Relaxed surfaces of Sr2AlGa (Amm2)

Miller indices refer to the conventional cell with roughly a = 4.4 Å, b = 4.8 Å, c = 12.2 Å. A slab's termination, or an adsorbate's site, needn't be the most stable one. Unless it was free, the lattice is the bulk crystal's, which may come from another functional.

A (001) slab (3 Al, 3 Ga and 6 Sr atoms), relaxed in r2SCAN+rVV10 with the first 4 atoms held:
12
Lattice="4.4562 0 0 0 4.8718 0 0 0 30.5867" pbc="T T F"
Sr 0 2.436 13.608
Ga 2.228 0 14.597
Al 0 0 15.929
Sr 2.228 2.436 16.979
Sr 0 0 7.708
Ga 2.228 2.436 8.73
Al 0 2.436 10.036
Sr 2.228 0 11.079
Sr 0 0 19.508
Ga 2.228 2.436 20.495
Al 0 2.436 21.815
Sr 2.228 0 22.851
